Relaxed structures from a DFT study of an O vacancy in amorphous Ga-Zn oxide (Ga:Zn = 5:1)

They can include metastable forms and reference structures, such as a clean host or a free molecule. Learned potentials proposed many of the starting structures, and made any amorphous part.

A periodic cell (Ga60O101Zn12, charge +2), relaxed in r2SCAN:
173
Lattice="12.7802 0 0 0 12.7802 0 0 0 12.7802" pbc="T T T"
O 9.968 12.499 0.061
O 0.715 2.702 0.214
Ga 9.273 10.715 0.188
O 0.239 9.902 0.389
Ga 0.53 8.068 0.488
Ga 5.065 8.487 0.511
O 5.737 12.58 0.502
O 3.023 1.419 0.575
O 10.95 4.52 0.582
Zn 8.268 7.351 0.609
Ga 1.187 11.39 0.655
Ga 11.787 2.866 0.835
O 6.786 4.019 0.836
O 2.587 4.839 0.909
O 9.469 9.046 0.925
Ga 3.946 12.666 0.875
O 8.377 1.517 1.098
O 4.547 6.928 1.216
Ga 5.745 5.477 1.332
Zn 2.264 3.039 1.53
O 2.062 7.827 1.45
O 12.035 7.305 1.586
O 8.24 11.62 1.746
Ga 9.626 0.254 1.949
Ga 6.739 0.017 2.037
O 11.154 1.511 1.991
Ga 7.58 2.909 2.028
Ga 3.124 6.139 2.092
O 5.393 9.411 2.091
Ga 11.43 5.547 2.224
O 7.123 6.524 2.155
Ga 10.472 8.194 2.162
O 1.088 12.338 2.218
O 9.72 6.477 2.28
O 12.384 3.899 2.478
O 10.878 11.678 2.529
O 3.758 12.107 2.601
O 6.296 1.728 2.728
Ga 12.249 0.107 2.832
O 4.567 5.011 2.766
O 8.761 3.921 3.005
Ga 1.865 8.387 3.168
Ga 4.671 10.644 3.249
Zn 6.317 8.007 3.26
O 2.135 2.397 3.43
Ga 8.353 5.724 3.404
Zn 7.889 10.651 3.52
Zn 2.408 0.351 3.57
O 9.061 0.995 3.633
O 6.291 11.786 3.563
Zn 10.073 2.657 3.7
O 2.342 6.65 3.717
Ga 0.241 2.981 3.944
O 7.93 8.824 3.911
O 10.627 8.941 3.86
O 3.063 9.586 3.9
O 11.716 6.09 4.089
O 0.499 8.923 4.205
Ga 10.758 10.81 4.179
O 12.564 1.224 4.25
Ga 5.654 1.871 4.457
Ga 5.087 5.271 4.53
O 5.09 7.226 4.592
O 4.677 3.364 4.757
O 6.912 5.128 4.761
O 12.303 11.509 4.779
Ga 12.041 7.755 4.886
Ga 2.844 3.27 5.024
O 11.219 3.446 5.033
O 9.191 11.269 4.994
O 4.54 0.514 5.06
O 1.119 4.197 5.083
O 9.012 6.554 5.056
O 5.192 10.117 5.096
Ga 4.105 8.629 5.212
Zn 1.198 10.497 5.183
Ga 8.593 0.434 5.324
Ga 9.123 8.417 5.283
O 1.843 12.426 5.387
O 7.185 1.952 5.499
Ga 2.106 6.301 5.507
Ga 12.207 5.059 5.611
Ga 5.565 11.843 5.685
Ga 12.758 0.222 5.887
O 3.473 5.132 5.956
O 0.415 6.652 6.085
Ga 7.894 5.717 6.23
O 2.834 7.909 6.34
O 10.871 8.265 6.256
O 7.253 12.254 6.303
O 9.916 1.083 6.441
O 2.773 2.163 6.48
Ga 3.172 0.33 6.551
O 12.726 1.894 6.798
Ga 11.021 2.715 6.794
O 8.274 9.112 6.845
Ga 7.116 2.959 7.001
O 0.966 10.044 7.117
O 8.473 4.249 7.152
Ga 8.035 10.903 7.241
O 4.446 11.923 7.213
O 11.657 4.51 7.333
O 11.83 12.229 7.394
O 7.022 6.736 7.543
O 5.665 4.03 7.593
Ga 3.856 4.546 7.712
Ga 1.71 8.488 7.712
Ga 1.396 2.187 7.886
Ga 11.241 8.053 8.044
O 1.969 0.393 8.078
Ga 10.331 0.315 8.197
Ga 7.041 8.501 8.221
O 6.475 10.343 8.237
Ga 12.477 10.784 8.257
O 2.343 3.787 8.408
O 7.686 2.156 8.542
O 10.41 2.277 8.545
O 0.222 7.713 8.558
O 9.13 11.631 8.569
Ga 6.222 5.512 8.719
O 4.437 5.877 8.905
O 10.382 6.68 8.905
O 11.054 9.695 8.859
Ga 5.108 11.478 8.925
Ga 11.587 5.279 9.009
Zn 8.877 3.679 9.114
O 2.598 8.165 9.291
O 3.398 10.978 9.637
Ga 2.006 12.196 9.611
O 5.328 0.361 9.723
O 0.417 2.542 9.662
O 5.842 8.034 9.716
O 8.345 8.715 9.703
Ga 6.749 1.484 9.899
Ga 9.53 10.317 9.925
O 0.57 11.058 9.871
O 11.148 0.378 9.973
O 7.476 5.116 9.973
O 0.408 5.404 9.954
Ga 11.415 2.293 10.137
Ga 1.536 3.968 10.085
Zn 8.834 6.793 10.117
Ga 4.096 7.405 10.12
O 10.603 4.225 10.214
Ga 1.228 7.096 10.161
O 2.498 0.766 10.756
Zn 4.069 1.878 10.764
O 5.772 2.746 10.842
O 5.637 10.678 10.911
O 7.937 0.665 11.04
O 2.785 6.327 11.022
Ga 6.848 9.187 10.951
Zn 12.533 9.755 11.134
O 2.884 3.476 11.196
Ga 3.819 10.403 11.324
O 8.189 10.585 11.442
O 10.776 10.591 11.36
O 0.255 7.92 11.465
O 8.513 3.394 11.646
Ga 6.718 4.121 11.647
Ga 11.365 12.413 11.615
Zn 6.77 12.061 11.697
O 3.977 8.662 11.782
Ga 9.851 4.698 11.931
O 9.094 6.347 11.945
O 10.89 2.072 11.967
Ga 9.038 1.619 12.143
Ga 3.482 4.995 12.066
O 5.303 5.299 12.115
Ga 1.521 1.307 12.19
O 0.297 12.632 12.319
O 6.749 8.303 12.548
O 2.966 11.321 12.724

A periodic cell (Ga60O101Zn12, charge +2), relaxed in HSE06:
173
Lattice="12.7802 0 0 0 12.7802 0 0 0 12.7802" pbc="T T T"
O 9.975 12.487 0.07
O 0.712 2.686 0.215
Ga 9.278 10.716 0.193
O 0.256 9.892 0.379
Ga 0.522 8.059 0.485
Ga 5.069 8.481 0.509
O 5.732 12.581 0.523
O 3.018 1.403 0.577
O 10.958 4.525 0.575
Zn 8.272 7.362 0.595
Ga 1.187 11.383 0.647
Ga 11.788 2.872 0.83
O 6.769 4.012 0.842
O 2.602 4.835 0.906
O 9.474 9.055 0.939
Ga 3.942 12.658 0.885
O 8.403 1.538 1.099
O 4.538 6.922 1.195
Ga 5.742 5.479 1.332
Zn 2.268 3.034 1.519
O 2.039 7.808 1.462
O 12.024 7.304 1.583
O 8.237 11.639 1.753
Ga 9.623 0.264 1.952
O 11.16 1.51 1.973
Ga 7.574 2.907 2.023
Ga 6.724 0.003 2.059
Ga 3.123 6.14 2.085
O 7.122 6.527 2.148
O 5.373 9.398 2.094
Ga 11.427 5.548 2.224
Ga 10.469 8.19 2.171
O 1.076 12.331 2.205
O 9.721 6.476 2.288
O 12.368 3.896 2.481
O 10.882 11.694 2.538
O 3.747 12.091 2.604
O 6.314 1.716 2.744
Ga 12.245 0.127 2.801
O 4.569 5.03 2.765
O 8.738 3.928 3.009
Ga 1.855 8.368 3.176
Zn 6.316 8.008 3.266
Ga 4.655 10.629 3.253
O 2.127 2.393 3.422
Ga 8.344 5.731 3.402
Zn 7.897 10.658 3.529
Zn 2.389 0.339 3.566
O 9.068 1.002 3.641
O 6.277 11.765 3.567
Zn 10.045 2.678 3.719
O 2.35 6.64 3.719
Ga 0.236 2.969 3.936
O 7.923 8.831 3.924
O 10.623 8.944 3.862
O 3.051 9.567 3.899
O 11.707 6.079 4.094
O 12.573 1.209 4.238
O 0.492 8.898 4.211
Ga 10.769 10.812 4.173
Ga 5.657 1.879 4.468
Ga 5.077 5.274 4.528
O 5.084 7.228 4.598
O 4.664 3.366 4.734
O 6.898 5.14 4.763
O 12.302 11.489 4.806
Ga 12.031 7.739 4.893
Ga 2.837 3.257 5.014
O 11.225 3.43 5.038
O 9.203 11.277 4.974
O 4.551 0.517 5.061
O 1.117 4.181 5.072
O 8.989 6.563 5.055
O 5.159 10.122 5.1
Ga 4.095 8.623 5.211
Zn 1.186 10.48 5.191
Ga 8.609 0.422 5.326
Ga 9.116 8.422 5.289
O 1.845 12.419 5.389
O 7.176 1.947 5.52
Ga 2.109 6.3 5.506
Ga 12.215 5.043 5.606
Ga 5.567 11.843 5.676
Ga 12.765 0.211 5.879
O 3.47 5.129 5.956
O 0.416 6.632 6.075
Ga 7.877 5.726 6.228
O 2.829 7.905 6.341
O 10.864 8.248 6.258
O 7.262 12.235 6.285
Ga 3.176 0.326 6.543
O 9.918 1.075 6.451
O 2.773 2.155 6.466
O 12.739 1.881 6.789
Ga 11.042 2.701 6.798
O 8.266 9.126 6.849
Ga 7.114 2.962 7.012
O 0.969 10.037 7.125
O 8.451 4.265 7.154
O 4.456 11.933 7.209
O 11.659 4.503 7.328
Ga 8.024 10.909 7.266
O 11.845 12.233 7.405
O 7.019 6.746 7.546
O 5.662 4.034 7.597
Ga 3.859 4.557 7.71
Ga 1.715 8.487 7.716
Ga 1.407 2.178 7.876
Ga 11.251 8.05 8.042
O 1.988 0.395 8.079
Ga 10.344 0.31 8.199
Ga 7.041 8.508 8.227
O 6.473 10.352 8.252
Ga 12.482 10.783 8.258
O 2.364 3.767 8.405
O 10.417 2.272 8.54
O 0.231 7.705 8.549
O 7.679 2.174 8.557
O 9.141 11.626 8.574
Ga 6.226 5.513 8.714
O 4.444 5.887 8.896
O 10.401 6.678 8.906
O 11.062 9.691 8.853
Ga 5.106 11.496 8.921
Ga 11.596 5.273 9.002
Zn 8.879 3.691 9.105
O 2.598 8.166 9.29
O 0.411 2.55 9.64
O 3.41 10.994 9.647
Ga 2.01 12.201 9.611
O 5.331 0.375 9.713
O 5.84 8.052 9.715
O 8.344 8.724 9.706
Ga 6.748 1.492 9.909
O 0.423 5.4 9.935
Ga 9.538 10.313 9.926
O 0.582 11.057 9.864
O 11.148 0.381 9.979
O 7.471 5.125 9.972
Ga 11.417 2.291 10.131
Ga 1.54 3.959 10.069
Zn 8.845 6.797 10.113
Ga 4.098 7.417 10.111
O 10.605 4.227 10.207
Ga 1.234 7.092 10.16
O 2.483 0.777 10.753
Zn 4.061 1.892 10.754
O 5.774 2.749 10.848
O 5.646 10.695 10.924
O 2.798 6.339 11.016
Ga 6.844 9.202 10.951
O 7.931 0.683 11.058
Zn 12.54 9.754 11.133
O 2.883 3.493 11.188
Ga 3.833 10.414 11.327
O 8.198 10.586 11.45
O 10.782 10.591 11.351
O 0.262 7.913 11.463
Ga 11.358 12.412 11.615
O 8.511 3.417 11.658
Ga 6.713 4.122 11.651
Zn 6.782 12.066 11.72
O 3.991 8.678 11.78
Ga 9.86 4.705 11.925
O 9.111 6.354 11.94
O 10.883 2.08 11.957
Ga 9.036 1.645 12.144
Ga 3.485 5.005 12.061
O 5.304 5.293 12.12
Ga 1.518 1.289 12.2
O 0.292 12.622 12.315
O 6.75 8.316 12.544
O 2.965 11.327 12.72

A periodic cell (Ga60O101Zn12, charge +2), relaxed in r2SCAN:
173
Lattice="12.7802 0 0 0 12.7802 0 0 0 12.7802" pbc="T T T"
O 9.932 12.464 0.089
Ga 9.174 10.709 0.217
O 0.296 9.977 0.332
O 0.746 2.515 0.373
O 3.487 1.612 0.475
Ga 0.525 8.136 0.482
Ga 5.033 8.474 0.513
Ga 1.2 11.516 0.546
O 5.789 12.449 0.486
O 11.022 4.576 0.553
Zn 8.248 7.343 0.624
Ga 4.001 12.71 0.849
Ga 11.8 2.894 0.869
O 6.723 3.994 0.866
O 2.544 4.828 0.934
O 9.431 9.038 0.927
O 8.331 1.475 1.138
O 4.504 6.908 1.203
Ga 5.715 5.473 1.347
Zn 2.397 2.928 1.426
O 2.044 7.84 1.452
O 12.029 7.358 1.582
O 8.264 11.584 1.794
Ga 9.626 0.235 1.977
O 11.118 1.538 2.009
Ga 7.547 2.896 2.047
Ga 6.758 12.776 2.011
Ga 3.089 6.126 2.107
O 5.36 9.379 2.103
O 1.098 12.431 2.133
Ga 11.445 5.582 2.212
O 7.107 6.51 2.163
Ga 10.453 8.21 2.163
O 9.72 6.48 2.279
O 12.349 3.905 2.494
O 10.918 11.701 2.562
O 3.756 12.117 2.569
O 6.289 1.692 2.737
Ga 12.263 0.167 2.772
O 4.537 5.019 2.787
O 8.76 3.911 2.983
Ga 1.869 8.41 3.164
Ga 4.672 10.658 3.229
Zn 6.317 8.007 3.267
O 2.167 2.388 3.385
Ga 8.356 5.713 3.399
Zn 2.407 0.34 3.549
Zn 7.896 10.638 3.559
O 6.298 11.771 3.554
O 9.071 0.99 3.658
Zn 10.084 2.663 3.691
O 2.341 6.673 3.731
Ga 0.282 2.965 3.902
O 7.938 8.804 3.915
O 10.629 8.948 3.861
O 3.052 9.614 3.922
O 11.741 6.089 4.077
O 12.592 1.215 4.247
O 0.504 8.927 4.209
Ga 10.788 10.816 4.198
Ga 5.671 1.849 4.461
Ga 5.104 5.277 4.531
O 5.091 7.223 4.605
O 4.724 3.365 4.742
O 6.925 5.125 4.753
O 12.323 11.476 4.85
Ga 2.888 3.286 4.938
Ga 12.064 7.745 4.881
O 11.223 3.436 5.043
O 9.214 11.258 5.018
O 4.571 0.478 5.053
O 1.135 4.149 5.075
O 9.03 6.53 5.053
O 5.216 10.098 5.077
Ga 4.112 8.635 5.211
Zn 1.235 10.494 5.184
Ga 8.607 0.433 5.344
Ga 9.152 8.393 5.27
O 1.862 12.444 5.385
O 7.189 1.938 5.521
Ga 2.132 6.324 5.521
Ga 12.229 5.039 5.591
Ga 5.605 11.811 5.674
Ga 12.755 0.212 5.89
O 3.465 5.112 5.956
O 0.431 6.626 6.082
Ga 7.899 5.71 6.227
O 10.894 8.244 6.243
O 7.278 12.233 6.308
O 2.899 2.172 6.408
O 2.85 7.918 6.354
Ga 3.236 0.295 6.517
O 9.931 1.083 6.464
O 12.754 1.898 6.829
Ga 11.027 2.724 6.799
O 8.318 9.067 6.843
Ga 7.095 2.96 7.012
O 8.468 4.239 7.145
O 0.992 10.062 7.116
Ga 8.07 10.861 7.213
O 4.488 11.896 7.211
O 11.676 4.508 7.332
O 11.852 12.27 7.437
O 6.992 6.711 7.526
O 5.639 4.022 7.604
Ga 1.54 2.184 7.687
Ga 3.826 4.505 7.71
Ga 1.721 8.508 7.72
Ga 11.24 8.061 8.034
O 2.056 0.434 8.071
Ga 10.318 0.317 8.217
Ga 7.05 8.463 8.206
O 6.483 10.274 8.181
Ga 12.491 10.793 8.25
O 2.252 3.749 8.399
O 10.426 2.309 8.547
O 0.223 7.726 8.547
O 7.655 2.179 8.567
O 9.127 11.608 8.558
Ga 6.17 5.53 8.736
O 11.058 9.706 8.828
O 4.368 5.843 8.905
O 10.357 6.693 8.888
Ga 5.145 11.401 8.914
Ga 11.54 5.288 8.994
Zn 8.831 3.709 9.105
O 2.589 8.182 9.299
O 3.411 10.968 9.623
Ga 2.07 12.229 9.614
O 5.846 7.941 9.715
O 8.335 8.686 9.698
O 5.498 0.168 9.828
O 0.599 11.101 9.845
Ga 6.705 1.499 9.916
O 0.372 5.408 9.918
Ga 9.514 10.291 9.916
O 11.022 0.417 10.015
O 7.44 5.105 9.97
Ga 1.492 3.985 10.091
Zn 8.815 6.768 10.122
Ga 4.072 7.405 10.129
Ga 11.273 2.328 10.216
O 0.36 2.473 10.202
O 10.544 4.249 10.217
Ga 1.197 7.114 10.157
O 2.511 0.758 10.827
O 5.726 2.723 10.892
O 5.625 10.559 10.883
O 7.946 0.702 11.043
O 2.742 6.352 11.022
Ga 6.848 9.128 10.958
Zn 12.565 9.795 11.107
O 2.814 3.555 11.228
Ga 3.812 10.398 11.322
O 10.763 10.544 11.327
Zn 4.023 1.955 11.356
O 8.168 10.568 11.426
O 0.23 7.941 11.461
Zn 6.703 12.068 11.554
Ga 11.264 12.343 11.597
Ga 1.102 1.481 11.72
O 8.479 3.427 11.72
Ga 6.679 4.109 11.671
O 3.932 8.653 11.796
O 10.817 2.127 12.047
Ga 9.832 4.709 11.969
O 9.075 6.356 11.954
Ga 3.437 5.056 12.103
O 5.272 5.298 12.119
Ga 8.985 1.634 12.19
O 0.197 12.662 12.202
O 6.722 8.27 12.563
O 2.989 11.378 12.697

A periodic cell (Ga60O101Zn12, charge +2), relaxed in HSE06:
173
Lattice="12.7802 0 0 0 12.7802 0 0 0 12.7802" pbc="T T T"
O 9.938 12.447 0.102
Ga 9.162 10.713 0.232
O 0.315 9.97 0.321
O 0.738 2.503 0.37
O 3.499 1.607 0.481
Ga 0.517 8.13 0.477
Ga 5.036 8.468 0.511
Ga 1.198 11.515 0.534
O 5.788 12.451 0.5
O 11.026 4.579 0.55
Zn 8.252 7.353 0.613
Ga 11.799 2.9 0.867
O 6.709 3.988 0.876
O 2.556 4.828 0.93
O 9.433 9.047 0.942
Ga 4.001 12.705 0.855
O 8.348 1.489 1.143
O 4.495 6.901 1.182
Ga 5.712 5.474 1.348
Zn 2.395 2.925 1.412
O 2.021 7.824 1.462
O 12.018 7.359 1.577
O 8.261 11.598 1.803
Ga 9.623 0.243 1.982
O 11.119 1.542 2.001
Ga 7.542 2.894 2.047
Ga 6.747 12.764 2.028
Ga 3.087 6.129 2.101
O 5.341 9.365 2.106
O 1.087 12.428 2.117
Ga 11.443 5.583 2.212
O 7.106 6.512 2.158
Ga 10.449 8.207 2.171
O 9.722 6.478 2.287
O 12.338 3.902 2.497
O 10.922 11.716 2.57
O 3.747 12.102 2.567
Ga 12.26 0.183 2.749
O 6.308 1.68 2.754
O 4.537 5.039 2.786
O 8.74 3.915 2.991
Ga 1.857 8.394 3.17
Ga 4.659 10.646 3.23
Zn 6.317 8.007 3.272
O 2.159 2.383 3.377
Ga 8.349 5.717 3.397
Zn 2.391 0.329 3.541
Zn 7.902 10.645 3.573
O 6.284 11.752 3.554
O 9.077 0.995 3.667
Zn 10.069 2.676 3.698
O 2.347 6.666 3.731
Ga 0.281 2.955 3.894
O 7.93 8.811 3.93
O 10.624 8.951 3.862
O 3.038 9.597 3.919
O 11.733 6.078 4.08
O 12.6 1.202 4.237
O 0.494 8.904 4.213
Ga 10.798 10.816 4.192
Ga 5.675 1.854 4.471
Ga 5.095 5.282 4.528
O 5.085 7.224 4.611
O 4.714 3.367 4.716
O 6.911 5.136 4.754
Ga 2.885 3.276 4.924
Ga 12.056 7.727 4.887
O 12.32 11.46 4.873
O 11.232 3.42 5.049
O 9.227 11.266 5.001
O 4.583 0.478 5.052
O 1.136 4.133 5.064
O 9.008 6.537 5.051
O 5.181 10.106 5.078
Ga 4.1 8.63 5.205
Zn 1.224 10.477 5.19
Ga 8.624 0.422 5.347
Ga 9.145 8.396 5.276
O 1.865 12.437 5.385
O 7.178 1.93 5.543
Ga 2.135 6.322 5.519
Ga 12.235 5.023 5.586
Ga 5.609 11.81 5.666
Ga 12.764 0.202 5.884
O 3.461 5.108 5.957
O 0.433 6.606 6.07
Ga 7.881 5.719 6.224
O 10.887 8.225 6.244
O 7.288 12.211 6.29
O 2.907 2.162 6.388
O 2.844 7.915 6.351
Ga 3.244 0.288 6.507
O 9.933 1.077 6.476
O 12.77 1.886 6.823
Ga 11.05 2.71 6.803
O 8.312 9.077 6.847
Ga 7.092 2.963 7.021
O 8.444 4.254 7.146
O 0.995 10.054 7.123
Ga 8.06 10.864 7.236
O 4.503 11.906 7.208
O 11.68 4.501 7.328
O 11.867 12.275 7.446
O 6.988 6.719 7.53
O 5.633 4.023 7.607
Ga 1.561 2.176 7.665
Ga 3.827 4.516 7.711
Ga 1.726 8.506 7.722
Ga 11.251 8.057 8.031
O 2.079 0.438 8.068
Ga 10.331 0.313 8.22
Ga 7.05 8.468 8.212
O 6.482 10.276 8.19
Ga 12.497 10.793 8.25
O 2.266 3.73 8.398
O 10.438 2.307 8.543
O 0.233 7.715 8.537
O 7.648 2.199 8.581
O 9.138 11.602 8.562
Ga 6.173 5.527 8.73
O 11.068 9.701 8.817
O 4.376 5.851 8.898
O 10.377 6.691 8.89
Ga 5.148 11.413 8.911
Ga 11.55 5.282 8.989
Zn 8.829 3.725 9.096
O 2.591 8.184 9.296
O 3.425 10.985 9.631
Ga 2.077 12.236 9.611
O 5.844 7.958 9.716
O 8.334 8.694 9.701
O 5.524 0.165 9.824
O 0.614 11.101 9.834
Ga 6.708 1.507 9.927
O 0.387 5.402 9.9
Ga 9.522 10.286 9.916
O 11.011 0.423 10.023
O 7.436 5.113 9.97
Ga 1.492 3.971 10.081
Zn 8.828 6.775 10.119
Ga 4.076 7.419 10.121
Ga 11.265 2.329 10.216
O 0.347 2.479 10.215
O 10.543 4.251 10.212
Ga 1.204 7.11 10.154
O 2.493 0.77 10.824
O 5.726 2.723 10.899
O 5.632 10.569 10.894
O 2.756 6.367 11.018
Ga 6.847 9.14 10.96
O 7.945 0.722 11.061
Zn 12.574 9.795 11.104
O 2.813 3.576 11.224
Ga 3.824 10.409 11.326
O 10.773 10.545 11.31
Zn 4.008 1.974 11.368
O 8.176 10.568 11.434
O 0.241 7.937 11.457
Zn 6.708 12.077 11.56
Ga 11.248 12.34 11.597
Ga 1.076 1.472 11.713
O 8.475 3.45 11.737
Ga 6.672 4.107 11.679
O 3.944 8.669 11.795
O 9.094 6.364 11.949
O 10.806 2.136 12.045
Ga 9.84 4.718 11.966
Ga 3.438 5.072 12.1
O 5.274 5.289 12.127
Ga 8.978 1.662 12.197
O 0.184 12.654 12.194
O 6.723 8.28 12.56
O 2.987 11.39 12.688

A periodic cell (Ga60O101Zn12, charge +2), relaxed in r2SCAN:
173
Lattice="12.7802 0 0 0 12.7802 0 0 0 12.7802" pbc="T T T"
O 9.923 12.417 0.113
Ga 9.148 10.699 0.179
O 3.45 1.586 0.435
O 0.7 2.467 0.378
Ga 0.689 8.106 0.445
O 0.332 9.933 0.362
O 5.79 12.373 0.352
O 11.04 4.538 0.496
Ga 1.188 11.51 0.536
Zn 8.27 7.399 0.582
Ga 4.976 8.335 0.555
O 4.562 6.534 0.745
Ga 4.001 12.686 0.729
Ga 11.739 2.818 0.837
O 6.395 3.998 0.851
O 9.501 9.031 0.865
O 8.268 1.444 1.129
O 2.802 4.726 1.074
Zn 2.346 2.86 1.427
O 12.187 7.275 1.513
O 2.19 7.809 1.477
Ga 5.833 5.517 1.649
O 8.209 11.56 1.773
Ga 7.427 2.89 1.931
Ga 9.551 0.208 2.008
O 11.03 1.501 2.035
Ga 10.614 8.168 1.992
Ga 6.64 12.706 1.964
Ga 11.563 5.525 2.145
Ga 3.159 6.187 2.134
O 9.849 6.442 2.134
O 1.04 12.437 2.107
O 7.221 6.571 2.24
O 5.037 9.03 2.266
O 12.337 3.832 2.448
O 3.835 12.156 2.463
O 10.821 11.651 2.612
O 6.229 1.653 2.69
Ga 12.208 0.076 2.83
O 8.58 3.912 2.992
O 4.756 5.714 3.123
Ga 1.926 8.493 3.197
Ga 4.444 10.543 3.219
Ga 8.579 5.769 3.288
O 2.058 2.285 3.354
Zn 7.846 10.56 3.44
Zn 2.422 0.25 3.485
O 6.223 11.643 3.478
Zn 6.165 7.951 3.566
O 8.977 0.955 3.723
Zn 10.022 2.635 3.651
O 10.691 8.786 3.718
O 2.698 10.039 3.704
O 2.432 6.782 3.787
Ga 0.203 2.879 3.872
O 7.866 8.772 3.869
O 11.711 5.996 4.049
Ga 10.953 10.602 4.144
O 0.485 8.85 4.237
O 12.428 1.183 4.269
Ga 5.496 1.936 4.361
O 4.514 3.46 4.403
O 12.403 11.459 4.743
Ga 12.052 7.652 4.831
Ga 2.768 3.248 4.879
Ga 5.018 5.384 4.936
O 4.523 0.489 4.958
O 11.148 3.434 5.013
O 1.067 4.037 5.04
O 8.779 6.528 4.988
O 5.015 10.127 5.034
Zn 1.341 10.498 5.13
Ga 9.112 8.464 5.215
O 9.424 10.591 5.15
O 5.36 7.3 5.252
Ga 8.338 0.827 5.439
O 1.845 12.536 5.373
Ga 5.63 11.825 5.503
O 6.906 2.006 5.573
O 6.594 4.741 5.558
Ga 12.286 4.997 5.581
Ga 2.235 6.586 5.601
Ga 12.759 0.202 5.873
O 3.399 5.174 6.024
O 0.47 6.596 6.042
O 7.389 12.096 6.081
O 10.815 8.098 6.179
Ga 4.677 8.735 6.194
O 2.932 2.227 6.408
Ga 7.912 5.733 6.394
Ga 3.25 0.335 6.479
O 9.83 1.112 6.454
O 2.907 8.127 6.475
O 12.714 1.891 6.835
Ga 10.967 2.752 6.772
O 8.16 9.061 6.847
Ga 8.583 10.855 6.794
Ga 6.89 3.273 6.953
O 8.615 4.189 7.093
O 0.975 10.143 7.101
O 4.558 11.95 7.112
O 11.688 4.497 7.321
O 11.751 12.249 7.341
Ga 1.523 2.212 7.653
Ga 3.745 4.583 7.807
O 7.143 6.596 7.842
Ga 1.746 8.67 7.838
O 5.487 9.463 7.779
O 2.055 0.457 8.036
O 5.477 3.996 8.006
Ga 11.247 8.019 7.973
Ga 10.276 0.347 8.197
Ga 6.974 8.392 8.183
Ga 12.422 10.811 8.21
O 7.552 2.2 8.377
O 2.188 3.757 8.445
O 9.086 11.59 8.434
O 10.404 2.302 8.537
O 0.235 7.773 8.523
O 10.972 9.694 8.691
O 4.206 6.102 8.753
Ga 5.022 11.198 8.759
O 10.364 6.685 8.879
Zn 8.795 3.645 8.98
Ga 11.495 5.24 8.998
Ga 5.98 5.612 9.184
O 2.534 8.309 9.452
O 8.23 8.739 9.637
O 3.33 10.998 9.59
Ga 1.997 12.263 9.585
O 5.78 12.657 9.608
Ga 6.733 1.407 9.744
Ga 9.465 10.281 9.836
O 0.535 11.109 9.803
O 0.322 5.415 9.921
O 5.886 7.655 9.938
O 11.027 0.397 9.965
O 7.54 4.944 9.972
Zn 8.734 6.679 9.992
Ga 11.243 2.316 10.214
O 0.32 2.484 10.24
Ga 1.455 3.999 10.151
O 10.493 4.209 10.234
Ga 1.15 7.113 10.152
Ga 4.001 7.397 10.204
O 5.583 10.38 10.636
O 2.495 0.785 10.784
O 8.034 0.701 10.915
O 5.8 2.454 10.961
Ga 6.829 9.03 10.995
O 2.662 6.352 11.093
Zn 12.543 9.814 11.129
O 10.727 10.552 11.239
O 2.755 3.595 11.322
O 5.236 5.172 11.272
Ga 3.785 10.353 11.255
Zn 3.983 2.038 11.354
O 8.121 10.551 11.408
Zn 6.691 12.019 11.362
O 0.22 7.961 11.463
Ga 6.651 4.012 11.576
Ga 11.217 12.362 11.576
Ga 1.087 1.463 11.716
O 9.057 6.417 11.886
O 3.893 8.652 11.866
O 10.779 2.033 12.036
O 8.43 3.463 12.011
Ga 9.792 4.754 11.963
Ga 3.56 5.106 12.13
Ga 8.926 1.625 12.177
O 0.178 12.623 12.159
O 2.959 11.363 12.616
O 6.714 8.39 12.703
